Relaxed structures: amorphous Ga0.7Hf0.3O1.65 on 4H-SiC

The learned potential PET-MAD made the insulator by melting and quenching. DFT then relaxed each cell, the stacks only partly.

A periodic stack with two interfaces, and hydrogen caps where the channel is cut (C120Ga28H24Hf12O78Si120), relaxed in r2SCAN:
382
Lattice="9.2284 5.328 0 -9.2284 5.328 0 0 0 45.1189" pbc="T T T"
Si -1.509 2.641 0.034
Si 1.528 2.643 0.023
Si -4.57 2.678 0.022
Si 4.618 2.697 0.034
Si -6.114 5.307 0.02
Si -3.071 5.361 0.03
C 7.702 4.448 0.531
C -7.674 4.44 0.623
C -1.517 4.449 0.572
C 1.555 4.427 0.639
C 4.632 4.458 0.639
C -6.143 7.097 0.603
C -3.059 7.127 0.642
C 0.018 7.104 0.627
C 3.094 7.116 0.58
C -3.058 1.786 0.656
C 0.013 1.765 0.663
C -4.585 4.446 0.657
Si -3.074 1.775 2.521
Si 0.002 1.771 2.529
Si -7.689 4.439 2.511
Si -4.608 4.439 2.528
Si -1.534 4.441 2.498
Si 1.541 4.436 2.515
Si 4.619 4.445 2.512
Si 7.691 4.441 2.476
Si -6.152 7.102 2.508
Si -3.072 7.11 2.521
Si 0.003 7.103 2.513
Si 3.079 7.106 2.497
C -1.538 0.888 3.142
C 1.538 0.888 3.142
C -6.152 3.552 3.142
C -3.076 3.552 3.142
C 0 3.552 3.142
C 3.076 3.552 3.142
C 6.152 3.552 3.142
C -4.614 6.216 3.142
C -1.538 6.216 3.142
C 1.538 6.216 3.142
C 4.614 6.216 3.142
C 0 8.88 3.142
Si -1.538 0.888 5.036
Si 1.538 0.888 5.036
Si -6.152 3.552 5.036
Si -3.076 3.552 5.036
Si 0 3.552 5.036
Si 3.076 3.552 5.036
Si 6.152 3.552 5.036
Si -4.614 6.216 5.036
Si -1.538 6.216 5.036
Si 1.538 6.216 5.036
Si 4.614 6.216 5.036
Si 0 8.88 5.036
C -3.076 1.776 5.666
C 0 1.776 5.666
C 3.076 1.776 5.666
C -7.69 4.44 5.666
C -4.614 4.44 5.666
C -1.538 4.44 5.666
C 1.538 4.44 5.666
C 4.614 4.44 5.666
C 7.69 4.44 5.666
C -3.076 7.104 5.666
C 0 7.104 5.666
C 3.076 7.104 5.666
Si -3.076 1.776 7.554
Si 0 1.776 7.554
Si 3.076 1.776 7.554
Si -7.69 4.44 7.554
Si -4.614 4.44 7.554
Si -1.538 4.44 7.554
Si 1.538 4.44 7.554
Si 4.614 4.44 7.554
Si 7.69 4.44 7.554
Si -3.076 7.104 7.554
Si 0 7.104 7.554
Si 3.076 7.104 7.554
C 0 0 8.178
C -4.614 2.664 8.178
C -1.538 2.664 8.178
C 1.538 2.664 8.178
C 4.614 2.664 8.178
C -6.152 5.328 8.178
C -3.076 5.328 8.178
C 0 5.328 8.178
C 3.076 5.328 8.178
C 6.152 5.328 8.178
C -1.538 7.992 8.178
C 1.538 7.992 8.178
Si 0 0 10.071
Si -4.614 2.664 10.071
Si -1.538 2.664 10.071
Si 1.538 2.664 10.071
Si 4.614 2.664 10.071
Si -6.152 5.328 10.071
Si -3.076 5.328 10.071
Si 0 5.328 10.071
Si 3.076 5.328 10.071
Si 6.152 5.328 10.071
Si -1.538 7.992 10.071
Si 1.538 7.992 10.071
C -3.076 1.776 10.702
C 0 1.776 10.702
C 3.076 1.776 10.702
C -7.69 4.44 10.702
C -4.614 4.44 10.702
C -1.538 4.44 10.702
C 1.538 4.44 10.702
C 4.614 4.44 10.702
C 7.69 4.44 10.702
C -3.076 7.104 10.702
C 0 7.104 10.702
C 3.076 7.104 10.702
H -3.076 1.776 11.772
H 0 1.776 11.772
H 3.076 1.776 11.772
H -7.69 4.44 11.772
H -4.614 4.44 11.772
H -1.538 4.44 11.772
H 1.538 4.44 11.772
H 4.614 4.44 11.772
H 7.69 4.44 11.772
H -3.076 7.104 11.772
H 0 7.104 11.772
H 3.076 7.104 11.772
H -3.076 1.776 15.632
H 0 1.776 15.632
H 3.076 1.776 15.632
H -7.69 4.44 15.632
H -4.614 4.44 15.632
H -1.538 4.44 15.632
H 1.538 4.44 15.632
H 4.614 4.44 15.632
H 7.69 4.44 15.632
H -3.076 7.104 15.632
H 0 7.104 15.632
H 3.076 7.104 15.632
C -3.076 1.776 16.702
C 0 1.776 16.702
C 3.076 1.776 16.702
C -7.69 4.44 16.702
C -4.614 4.44 16.702
C -1.538 4.44 16.702
C 1.538 4.44 16.702
C 4.614 4.44 16.702
C 7.69 4.44 16.702
C -3.076 7.104 16.702
C 0 7.104 16.702
C 3.076 7.104 16.702
Si 0 0 17.333
Si -4.614 2.664 17.333
Si -1.538 2.664 17.333
Si 1.538 2.664 17.333
Si 4.614 2.664 17.333
Si -6.152 5.328 17.333
Si -3.076 5.328 17.333
Si 0 5.328 17.333
Si 3.076 5.328 17.333
Si 6.152 5.328 17.333
Si -1.538 7.992 17.333
Si 1.538 7.992 17.333
C 0 0 19.227
C -4.614 2.664 19.227
C -1.538 2.664 19.227
C 1.538 2.664 19.227
C 4.614 2.664 19.227
C -6.152 5.328 19.227
C -3.076 5.328 19.227
C 0 5.328 19.227
C 3.076 5.328 19.227
C 6.152 5.328 19.227
C -1.538 7.992 19.227
C 1.538 7.992 19.227
Si -3.076 1.776 19.85
Si 0 1.776 19.85
Si 3.076 1.776 19.85
Si -7.69 4.44 19.85
Si -4.614 4.44 19.85
Si -1.538 4.44 19.85
Si 1.538 4.44 19.85
Si 4.614 4.44 19.85
Si 7.69 4.44 19.85
Si -3.076 7.104 19.85
Si 0 7.104 19.85
Si 3.076 7.104 19.85
C -3.076 1.776 21.738
C 0 1.776 21.738
C 3.076 1.776 21.738
C -7.69 4.44 21.738
C -4.614 4.44 21.738
C -1.538 4.44 21.738
C 1.538 4.44 21.738
C 4.614 4.44 21.738
C 7.69 4.44 21.738
C -3.076 7.104 21.738
C 0 7.104 21.738
C 3.076 7.104 21.738
Si -1.538 0.888 22.369
Si 1.538 0.888 22.369
Si -6.152 3.552 22.369
Si -3.076 3.552 22.369
Si 0 3.552 22.369
Si 3.076 3.552 22.369
Si 6.152 3.552 22.369
Si -4.614 6.216 22.369
Si -1.538 6.216 22.369
Si 1.538 6.216 22.369
Si 4.614 6.216 22.369
Si 0 8.88 22.369
C -1.538 0.888 24.262
C 1.538 0.888 24.262
C -6.152 3.552 24.262
C -3.076 3.552 24.262
C 0 3.552 24.262
C 3.076 3.552 24.262
C 6.152 3.552 24.262
C -4.614 6.216 24.262
C -1.538 6.216 24.262
C 1.538 6.216 24.262
C 4.614 6.216 24.262
C 0 8.88 24.262
Si -0.009 1.777 24.908
Si -4.615 4.441 24.886
Si -1.54 4.436 24.899
Si 1.537 4.435 24.895
Si 4.61 4.443 24.905
Si -6.152 7.102 24.885
Si -3.078 7.102 24.891
Si -0.001 7.105 24.879
Si 3.078 7.096 24.908
Si 6.146 7.105 24.895
Si -1.54 9.766 24.878
Si 1.532 9.762 24.873
C 7.671 4.428 26.75
C 1.513 9.747 26.744
C -0.033 1.768 26.829
C -4.631 4.447 26.773
C -1.551 4.436 26.796
C 1.523 4.419 26.773
C 4.603 4.442 26.81
C -6.161 7.092 26.769
C -3.09 7.098 26.811
C -0.015 7.098 26.754
C 3.067 7.082 26.832
C 6.123 7.108 26.773
Si 1.528 2.646 27.4
Si -4.625 2.678 27.406
Si -1.593 2.67 27.442
Si 4.585 2.672 27.391
Si -6.193 5.311 27.37
Si -3.088 5.306 27.399
Si -0.006 5.322 27.415
Si 6.153 5.338 27.433
Si -1.532 7.996 27.358
Si 1.51 7.972 27.373
Si -0.029 10.621 27.362
Si 3.049 5.283 27.45
O 1.653 2.537 29.032
O -6.372 5.206 29
O 0.03 5.396 29.013
O 6.263 5.371 29.027
O 1.477 7.933 29.039
O -1.565 7.983 29.048
O -0.052 10.531 29.022
O -1.782 2.688 29.079
O 4.626 2.675 29.067
O -4.658 2.906 29.056
O 2.938 5.149 29.107
O -3.096 5.359 29.084
Ga -3.095 7.148 29.737
Ga 1.409 0.882 30.139
Ga 1.366 5.975 30.144
Ga -3.078 3.55 30.25
Ga 7.428 6.179 30.24
Ga 2.975 3.485 30.272
Ga -0.21 8.879 30.275
Hf 3.013 8.889 30.333
O -0.164 1.603 30.954
O 1.355 9.752 31.04
O 2.901 1.698 31.061
O 6.007 7.132 31.12
O 1.436 4.344 31.153
O 7.65 4.482 31.211
O 2.826 7.012 31.191
O 0.02 7.116 31.177
O -4.722 4.47 31.349
O -1.696 4.187 31.525
O -3.238 6.921 31.537
O 4.164 4.389 31.635
Ga 0.008 3.276 31.663
Ga 4.482 6.26 31.698
Ga -4.965 6.197 32.108
Hf -1.928 5.784 32.68
Ga 0.599 7.22 32.898
Ga 7.387 4.452 33.03
O 0.556 2.844 33.408
Ga 4.062 3.702 33.378
O -0.112 5.543 33.536
O 4.666 6.761 33.506
O -5.702 7.229 33.528
O -0.742 8.355 33.596
O -3.434 5.454 33.788
O 7.54 6.034 33.849
O 5.816 3.77 33.92
Ga 1.695 1.481 34.069
O -7.957 5.121 34.144
O 1.75 7.726 34.138
O 2.861 4.873 34.325
Ga 3.21 6.749 34.606
Ga 6.199 6.873 34.695
Hf 1.056 4.212 34.872
Ga 0.381 9.133 34.982
O -2.854 3.141 35.471
Ga -3.535 4.807 35.572
O 1.886 2.471 35.666
Ga 6.058 3.942 35.793
O 5.524 5.71 36.099
O -1.341 9.226 36.112
O -5.322 5.18 36.22
O 3.525 7.446 36.224
O 0.466 5.16 36.403
O 4.704 2.936 36.472
O -2.472 5.849 36.603
O 1.127 8.893 36.712
Ga -6.261 3.717 37.049
Hf -5.872 7.03 37.091
Ga -0.948 5.498 37.478
Ga -0.434 8.954 37.711
Hf 4.528 6.376 37.811
O 2.978 5.266 38.25
O -1.082 7.347 38.342
O 1.739 2.326 38.431
O -5.05 3.023 38.446
O -6.683 5.128 38.474
O -4.638 6.704 38.686
O -0.48 10.364 38.92
O -0.349 4.556 38.964
O 5.868 5.669 39.014
Ga 1.108 0.742 39.241
O -2.848 4.905 39.224
Hf 1.681 4.25 39.303
Hf -2.77 6.928 39.373
Hf -4.88 4.741 39.559
Ga 7.166 5.044 40.095
Ga -1.532 4.274 40.542
O -2.71 8.603 40.636
O 2.778 3.583 40.782
O 1.276 5.739 40.965
O 1.165 0.793 41.076
O -4.208 6.12 41.14
O -1.581 6.217 41.116
O 0.477 8.628 41.08
O -5.836 4.056 41.19
O -1.676 0.985 41.341
O -0.02 3.385 41.287
O -3.082 3.437 41.392
Hf 0.114 6.956 42.02
Ga -0.11 1.732 42.238
Hf -7.592 4.449 42.166
Hf 1.813 4.256 42.317
Hf -3.212 7.384 42.318
Ga -2.947 1.827 42.508
Ga -4.402 4.43 42.462
O -8.992 5.449 43.445
O 6.017 5.547 43.447
O -1.502 7.787 43.434
O -1.452 2.474 43.517
O 1.391 2.619 43.492
O 4.664 2.735 43.52
O -4.398 2.782 43.49
O -6.031 5.123 43.502
O 3.046 5.235 43.501
O 0.213 5.397 43.468
O -3.202 5.511 43.499
O 1.403 8.064 43.455
Si 6.134 5.368 45.05
Si -9.191 5.347 45.094
Si 0.048 5.332 45.109
Si 3.099 5.319 45.114
Si -1.511 7.977 45.103
Si 1.542 7.997 45.11

A periodic stack with two interfaces, and hydrogen caps where the channel is cut (C120Ga28H24Hf12O78Si120), relaxed in r2SCAN:
382
Lattice="9.2284 5.328 0 -9.2284 5.328 0 0 0 45.5382" pbc="T T T"
Si 1.537 2.682 0.018
Si 4.641 2.683 0.029
Si -3.036 5.326 0.017
Si -6.132 5.358 0.025
Si 0.023 0.037 0.058
C -0.005 1.816 0.62
C 3.085 1.8 0.611
C -4.596 4.457 0.618
C -1.523 4.451 0.63
C 1.544 4.458 0.627
C 4.62 4.454 0.617
C 7.707 4.471 0.643
C -3.035 7.119 0.595
C 0.022 7.135 0.595
C 3.089 7.134 0.587
C 6.135 7.111 0.589
C -7.66 4.473 0.655
Si -0.004 1.786 2.515
Si 3.076 1.779 2.517
Si -7.682 4.442 2.525
Si -4.611 4.438 2.513
Si -1.535 4.441 2.515
Si 1.538 4.442 2.511
Si 4.615 4.442 2.507
Si 7.692 4.443 2.513
Si -3.063 7.106 2.503
Si 0.004 7.111 2.499
Si 3.08 7.11 2.497
Si 6.145 7.103 2.495
C -1.538 0.888 3.142
C 1.538 0.888 3.142
C -6.152 3.552 3.142
C -3.076 3.552 3.142
C 0 3.552 3.142
C 3.076 3.552 3.142
C 6.152 3.552 3.142
C -4.614 6.216 3.142
C -1.538 6.216 3.142
C 1.538 6.216 3.142
C 4.614 6.216 3.142
C 0 8.88 3.142
Si -1.538 0.888 5.036
Si 1.538 0.888 5.036
Si -6.152 3.552 5.036
Si -3.076 3.552 5.036
Si 0 3.552 5.036
Si 3.076 3.552 5.036
Si 6.152 3.552 5.036
Si -4.614 6.216 5.036
Si -1.538 6.216 5.036
Si 1.538 6.216 5.036
Si 4.614 6.216 5.036
Si 0 8.88 5.036
C -3.076 1.776 5.666
C 0 1.776 5.666
C 3.076 1.776 5.666
C -7.69 4.44 5.666
C -4.614 4.44 5.666
C -1.538 4.44 5.666
C 1.538 4.44 5.666
C 4.614 4.44 5.666
C 7.69 4.44 5.666
C -3.076 7.104 5.666
C 0 7.104 5.666
C 3.076 7.104 5.666
Si -3.076 1.776 7.554
Si 0 1.776 7.554
Si 3.076 1.776 7.554
Si -7.69 4.44 7.554
Si -4.614 4.44 7.554
Si -1.538 4.44 7.554
Si 1.538 4.44 7.554
Si 4.614 4.44 7.554
Si 7.69 4.44 7.554
Si -3.076 7.104 7.554
Si 0 7.104 7.554
Si 3.076 7.104 7.554
C 0 0 8.178
C -4.614 2.664 8.178
C -1.538 2.664 8.178
C 1.538 2.664 8.178
C 4.614 2.664 8.178
C -6.152 5.328 8.178
C -3.076 5.328 8.178
C 0 5.328 8.178
C 3.076 5.328 8.178
C 6.152 5.328 8.178
C -1.538 7.992 8.178
C 1.538 7.992 8.178
Si 0 0 10.071
Si -4.614 2.664 10.071
Si -1.538 2.664 10.071
Si 1.538 2.664 10.071
Si 4.614 2.664 10.071
Si -6.152 5.328 10.071
Si -3.076 5.328 10.071
Si 0 5.328 10.071
Si 3.076 5.328 10.071
Si 6.152 5.328 10.071
Si -1.538 7.992 10.071
Si 1.538 7.992 10.071
C -3.076 1.776 10.702
C 0 1.776 10.702
C 3.076 1.776 10.702
C -7.69 4.44 10.702
C -4.614 4.44 10.702
C -1.538 4.44 10.702
C 1.538 4.44 10.702
C 4.614 4.44 10.702
C 7.69 4.44 10.702
C -3.076 7.104 10.702
C 0 7.104 10.702
C 3.076 7.104 10.702
H -3.076 1.776 11.772
H 0 1.776 11.772
H 3.076 1.776 11.772
H -7.69 4.44 11.772
H -4.614 4.44 11.772
H -1.538 4.44 11.772
H 1.538 4.44 11.772
H 4.614 4.44 11.772
H 7.69 4.44 11.772
H -3.076 7.104 11.772
H 0 7.104 11.772
H 3.076 7.104 11.772
H -3.076 1.776 15.632
H 0 1.776 15.632
H 3.076 1.776 15.632
H -7.69 4.44 15.632
H -4.614 4.44 15.632
H -1.538 4.44 15.632
H 1.538 4.44 15.632
H 4.614 4.44 15.632
H 7.69 4.44 15.632
H -3.076 7.104 15.632
H 0 7.104 15.632
H 3.076 7.104 15.632
C -3.076 1.776 16.702
C 0 1.776 16.702
C 3.076 1.776 16.702
C -7.69 4.44 16.702
C -4.614 4.44 16.702
C -1.538 4.44 16.702
C 1.538 4.44 16.702
C 4.614 4.44 16.702
C 7.69 4.44 16.702
C -3.076 7.104 16.702
C 0 7.104 16.702
C 3.076 7.104 16.702
Si 0 0 17.333
Si -4.614 2.664 17.333
Si -1.538 2.664 17.333
Si 1.538 2.664 17.333
Si 4.614 2.664 17.333
Si -6.152 5.328 17.333
Si -3.076 5.328 17.333
Si 0 5.328 17.333
Si 3.076 5.328 17.333
Si 6.152 5.328 17.333
Si -1.538 7.992 17.333
Si 1.538 7.992 17.333
C 0 0 19.227
C -4.614 2.664 19.227
C -1.538 2.664 19.227
C 1.538 2.664 19.227
C 4.614 2.664 19.227
C -6.152 5.328 19.227
C -3.076 5.328 19.227
C 0 5.328 19.227
C 3.076 5.328 19.227
C 6.152 5.328 19.227
C -1.538 7.992 19.227
C 1.538 7.992 19.227
Si -3.076 1.776 19.85
Si 0 1.776 19.85
Si 3.076 1.776 19.85
Si -7.69 4.44 19.85
Si -4.614 4.44 19.85
Si -1.538 4.44 19.85
Si 1.538 4.44 19.85
Si 4.614 4.44 19.85
Si 7.69 4.44 19.85
Si -3.076 7.104 19.85
Si 0 7.104 19.85
Si 3.076 7.104 19.85
C -3.076 1.776 21.738
C 0 1.776 21.738
C 3.076 1.776 21.738
C -7.69 4.44 21.738
C -4.614 4.44 21.738
C -1.538 4.44 21.738
C 1.538 4.44 21.738
C 4.614 4.44 21.738
C 7.69 4.44 21.738
C -3.076 7.104 21.738
C 0 7.104 21.738
C 3.076 7.104 21.738
Si -1.538 0.888 22.369
Si 1.538 0.888 22.369
Si -6.152 3.552 22.369
Si -3.076 3.552 22.369
Si 0 3.552 22.369
Si 3.076 3.552 22.369
Si 6.152 3.552 22.369
Si -4.614 6.216 22.369
Si -1.538 6.216 22.369
Si 1.538 6.216 22.369
Si 4.614 6.216 22.369
Si 0 8.88 22.369
C -1.538 0.888 24.262
C 1.538 0.888 24.262
C -6.152 3.552 24.262
C -3.076 3.552 24.262
C 0 3.552 24.262
C 3.076 3.552 24.262
C 6.152 3.552 24.262
C -4.614 6.216 24.262
C -1.538 6.216 24.262
C 1.538 6.216 24.262
C 4.614 6.216 24.262
C 0 8.88 24.262
Si 0.007 1.769 24.897
Si -4.618 4.436 24.899
Si -1.538 4.432 24.888
Si 1.542 4.438 24.904
Si 4.615 4.436 24.897
Si -6.156 7.096 24.907
Si -3.082 7.101 24.888
Si -0.004 7.094 24.88
Si 3.073 7.095 24.908
Si 6.144 7.104 24.893
Si -1.54 9.764 24.892
Si 1.539 9.764 24.883
C 0.006 1.742 26.794
C -4.633 4.417 26.783
C -1.544 4.401 26.782
C 1.541 4.424 26.812
C 4.615 4.417 26.797
C -6.173 7.074 26.811
C -3.102 7.079 26.763
C -0.026 7.066 26.763
C 3.052 7.072 26.82
C 6.121 7.088 26.782
C -1.547 9.743 26.794
C 1.529 9.736 26.766
Si -1.555 2.613 27.371
Si -6.171 5.284 27.434
Si -3.092 5.291 27.387
Si -0.015 5.292 27.38
Si 6.149 5.314 27.378
Si -1.578 7.949 27.399
Si -4.631 7.957 27.408
Si 1.498 7.962 27.36
Si 0.007 10.61 27.395
Si 1.535 2.646 27.453
Si 3.089 5.293 27.463
Si 4.579 7.987 27.458
O -1.496 2.487 29.006
O -3.089 5.302 29
O -1.585 7.833 29.026
O 1.277 8.024 29.022
O 1.508 2.776 29.101
O -6.253 5.181 29.071
O 3.221 5.164 29.122
O -0.056 5.313 29.073
O 6.21 5.364 29.061
O -4.689 7.926 29.058
O 4.472 7.912 29.067
O 0.03 10.515 29.069
Ga -0.16 7.037 29.838
Ga 7.762 5.905 30.04
Ga 1.65 9.638 30.042
Ga 4.692 5.676 30.212
Ga 2.925 3.303 30.336
Hf -0.345 3.54 30.404
Hf -3.92 6.472 30.369
Ga -4.845 3.053 30.883
O -0.542 1.712 31.207
O -5.683 7.135 31.306
O 1.398 3.944 31.363
O 4.241 4.298 31.372
O -4.554 4.79 31.443
O 5.3 6.914 31.359
O 2.552 8.433 31.356
O 7.581 4.718 31.497
O -7.823 5.321 31.633
O -2.663 7.094 31.62
O -0.009 7.366 31.581
O -1.521 4.378 31.697
Ga -6.094 5.594 32.192
Ga -1.591 8.356 32.331
Hf -0.279 0.381 32.783
Ga 1.371 7.913 32.816
Ga 4.526 4.07 33.185
Ga 1.408 4.324 33.153
O -0.149 9.046 33.416
O 1.71 6.095 33.52
Hf -2.075 4.197 33.595
O -1.703 1.636 33.66
O 2.876 3.353 33.8
O -3.09 8.609 33.759
O -3.838 3.197 33.851
O -5.702 5.637 33.993
O -0.11 3.869 34.061
O 0.893 1.281 34.192
O 4.546 5.62 34.197
O 2.516 8.3 34.337
Ga -5.216 3.949 34.83
O -2.484 5.755 34.846
Ga 2.936 6.501 34.881
Hf 6.027 6.792 35
Hf 2.663 1.748 35.159
Ga -0.381 2.291 35.235
Ga -3.141 7.444 35.198
O -2.027 3.321 35.619
O 4.323 2.616 35.992
O 4.296 7.431 36.004
O -1.485 0.908 36.129
O 1.132 2.797 36.327
O -4.556 4.787 36.382
O 2.417 5.711 36.606
O -7.111 5.752 36.703
O -2.545 7.607 36.931
Hf -2.425 4.766 36.986
Ga 1.161 4.465 37.227
O 5.477 5.331 37.281
Ga 5.336 3.434 37.45
O -0.543 5.002 37.398
Ga 3.843 6.523 37.623
Ga -5.878 4.698 37.688
Ga 7.246 6.43 37.887
O -2.719 2.849 38.044
Ga 1.541 1.595 38.11
O 3.666 8.338 38.472
O 1.954 3.433 38.64
O -0.196 1.447 38.69
O -3.531 5.106 38.944
O -6.261 5.93 39.047
O 4.69 2.867 39.129
O 3.697 5.696 39.342
Ga -3.914 3.31 39.379
O 6.854 5.975 39.691
Hf -4.548 6.395 40.138
Hf 3.167 3.89 40.209
Ga -0.907 1.612 40.423
Ga 5.195 5.995 40.47
O -4.127 2.414 41.022
O -1.593 3.156 41.131
O 3.218 2.013 41.323
O 0.364 0.905 41.542
O 1.569 3.963 41.513
O 4.744 4.547 41.457
O 1.91 9.196 41.547
O -1.441 9.426 41.491
O -4.554 4.81 41.736
O -3.389 7.147 41.656
Ga 1.577 2.072 42.168
Hf -2.919 3.486 42.529
Hf 0.223 9.466 42.527
Hf 6.251 3.642 42.591
Ga -6.061 3.724 42.814
Ga -4.422 6.258 43.015
Ga 1.51 4.679 43.187
O -4.642 2.838 43.782
O -1.75 2.724 43.904
O 1.555 2.808 43.878
O -3.055 5.24 43.878
O 6.146 5.189 43.892
O 0.004 5.328 43.897
O -6.006 5.408 43.875
O 3.011 5.361 43.895
O -4.48 7.916 43.913
O -1.41 8.223 43.853
O 1.598 8.252 43.879
O 0.149 0.095 43.992
Si -4.614 2.689 45.488
Si -1.561 2.679 45.523
Si 6.164 5.327 45.504
Si -0.003 5.356 45.532
Si 3.089 5.352 45.524
Si -1.487 8.048 45.495
Si 1.555 8.044 45.514
